Relaxed surfaces of FeCo7 (Fm-3m)

Miller indices refer to the conventional cell with roughly a = 7.1 Å. A slab's termination, or an adsorbate's site, needn't be the most stable one. Unless it was free, the lattice is the bulk crystal's, which may come from another functional.

A (111) slab (21 Co and 3 Fe atoms, net moment 45.8 μB), relaxed in r2SCAN with the first 8 atoms held:
24
Lattice="4.9861 0 0 -2.493 4.3181 0 0 0 24.3177" pbc="T T F"
Fe 0 0 11.141
Co 2.493 0 11.141
Co -1.247 2.159 11.141
Co 1.247 2.159 11.141
Co 0 1.439 13.177
Co 2.493 1.439 13.177
Co -1.247 3.598 13.177
Co 1.247 3.598 13.177
Fe 2.493 1.439 7.038
Co 0 1.438 7.141
Co -1.248 3.599 7.141
Co 1.248 3.599 7.141
Co 1.256 0.725 9.099
Co 3.73 0.725 9.099
Co 0 2.879 9.127
Co 2.493 2.868 9.099
Co 1.252 0.723 15.206
Co 3.734 0.723 15.206
Fe 0 2.879 15.24
Co 2.493 2.873 15.206
Co 0 0 17.135
Co 2.493 0.007 17.196
Co 1.252 2.156 17.196
Co 3.734 2.156 17.196

A (110) slab (35 Co and 5 Fe atoms, net moment 78 μB), relaxed in r2SCAN with the first 16 atoms held:
40
Lattice="4.9861 0 0 0 7.0513 0 0 0 25.3586" pbc="T T F"
Co 1.247 1.763 10.81
Co 3.74 1.763 10.81
Co 1.247 5.289 10.81
Co 3.74 5.289 10.81
Fe 0 0 12.056
Co 2.493 0 12.056
Co 0 3.526 12.056
Co 2.493 3.526 12.056
Co 1.247 1.763 13.303
Co 3.74 1.763 13.303
Co 1.247 5.289 13.303
Co 3.74 5.289 13.303
Co 0 0 14.549
Co 2.493 0 14.549
Co 0 3.526 14.549
Fe 2.493 3.526 14.549
Fe 0 0 7.084
Co 2.493 0 7.252
Co 0 3.526 7.293
Co 2.493 3.526 7.258
Co 1.238 1.731 8.287
Co 3.748 1.731 8.287
Co 1.238 5.321 8.287
Co 3.748 5.321 8.287
Co 0 0 9.543
Co 2.493 0 9.611
Co 0 3.526 9.592
Fe 2.493 3.526 9.57
Co 1.241 1.738 15.788
Co 3.745 1.738 15.788
Co 1.241 5.313 15.788
Co 3.745 5.313 15.788
Co 0 3.526 17.007
Fe 0 0 17.081
Co 2.493 0 17.101
Co 2.493 3.526 17.074
Co 1.259 1.811 18.119
Co 3.728 1.811 18.119
Co 1.259 5.24 18.119
Co 3.728 5.24 18.119

A (331) slab (49 Co and 7 Fe atoms, net moment 109.2 μB), relaxed in r2SCAN with the first 20 atoms held:
56
Lattice="4.9861 0 0 2.493 10.8669 0 0 0 25.4638" pbc="T T F"
Co 2.493 0.572 11.114
Co 4.986 0.572 11.114
Co 3.74 6.005 11.114
Co 6.233 6.005 11.114
Co 1.247 2.574 11.923
Co 3.74 2.574 11.923
Co 2.493 8.007 11.923
Fe 4.986 8.007 11.923
Co 2.493 4.576 12.732
Co 4.986 4.576 12.732
Co 3.74 10.009 12.732
Co 6.233 10.009 12.732
Co 2.493 1.144 13.541
Fe 4.986 1.144 13.541
Co 3.74 6.577 13.541
Co 6.233 6.577 13.541
Co 1.247 3.146 14.35
Co 3.74 3.146 14.35
Co 2.493 8.579 14.35
Co 4.986 8.579 14.35
Co 1.253 1.605 7.26
Co 3.733 1.605 7.26
Co 2.493 3.545 7.938
Co 4.986 3.531 8.023
Co 3.751 8.848 8.058
Co 6.221 8.848 8.058
Fe 2.493 10.857 8.641
Co 4.986 10.863 8.623
Co 3.741 5.487 8.7
Co 6.231 5.487 8.7
Co 1.241 1.976 9.513
Co 3.745 1.976 9.513
Co 2.493 7.417 9.515
Co 4.986 7.395 9.461
Fe 2.493 4.001 10.298
Co 4.986 4.017 10.326
Co 3.734 9.459 10.295
Co 6.238 9.459 10.295
Co 4.986 5.141 15.145
Fe 2.493 5.147 15.153
Co 3.751 10.56 15.162
Co 6.221 10.56 15.162
Co 2.493 1.722 15.897
Co 4.986 1.725 15.989
Co 3.738 7.201 15.991
Co 6.234 7.201 15.991
Co 2.493 9.174 16.741
Co 1.246 3.692 16.824
Co 3.74 3.692 16.824
Fe 4.986 9.11 16.853
Co 2.493 5.695 17.401
Co 4.986 5.688 17.365
Co 1.222 0.26 17.493
Co 3.764 0.26 17.493
Co 2.493 2.104 18.187
Fe 4.986 2.295 18.354

A (211) slab (56 Co and 8 Fe atoms, net moment 125.2 μB), relaxed in r2SCAN with the first 20 atoms held:
64
Lattice="4.9861 0 0 0 12.2133 0 0 0 25.6548" pbc="T T F"
Co 0 0 11.388
Fe 2.493 0 11.388
Co 0 6.107 11.388
Co 2.493 6.107 11.388
Co 1.247 4.071 12.108
Co 3.74 4.071 12.108
Co 1.247 10.178 12.108
Co 3.74 10.178 12.108
Co 0 2.036 12.827
Co 2.493 2.036 12.827
Fe 0 8.142 12.827
Co 2.493 8.142 12.827
Co 1.247 0 13.547
Co 3.74 0 13.547
Co 1.247 6.107 13.547
Co 3.74 6.107 13.547
Co 0 4.071 14.267
Fe 2.493 4.071 14.267
Co 0 10.178 14.267
Co 2.493 10.178 14.267
Fe 0 12.169 7.158
Co 2.493 12.185 7.248
Co 1.237 4.074 7.929
Co 3.749 4.074 7.929
Co 1.253 10.171 7.885
Co 3.733 10.171 7.885
Co 0 2.033 8.475
Co 2.493 2.027 8.519
Fe 2.493 8.119 8.459
Co 0 8.163 8.57
Co 1.235 0.007 9.243
Co 3.751 0.007 9.243
Co 1.24 6.12 9.178
Co 3.746 6.12 9.178
Co 2.493 10.156 9.95
Fe 0 4.075 9.969
Co 2.493 4.087 9.967
Co 0 10.184 9.979
Co 1.242 2.041 10.665
Co 3.744 2.041 10.665
Co 1.257 8.135 10.652
Co 3.73 8.135 10.652
Co 1.24 2.045 14.983
Co 3.746 2.045 14.983
Co 1.249 8.139 14.996
Co 3.737 8.139 14.996
Fe 0 0.01 15.702
Co 0 6.084 15.685
Co 2.493 6.122 15.709
Co 2.493 12.207 15.681
Co 1.251 10.176 16.404
Co 3.735 10.176 16.404
Co 1.251 4.063 16.492
Co 3.735 4.063 16.492
Co 2.493 2.012 17.043
Co 0 2.059 17.091
Co 0 8.139 17.183
Fe 2.493 8.186 17.211
Co 1.243 6.101 17.733
Co 3.743 6.101 17.733
Co 1.242 0.023 17.774
Co 3.744 0.023 17.774
Co 0 10.215 18.406
Co 2.493 10.299 18.459
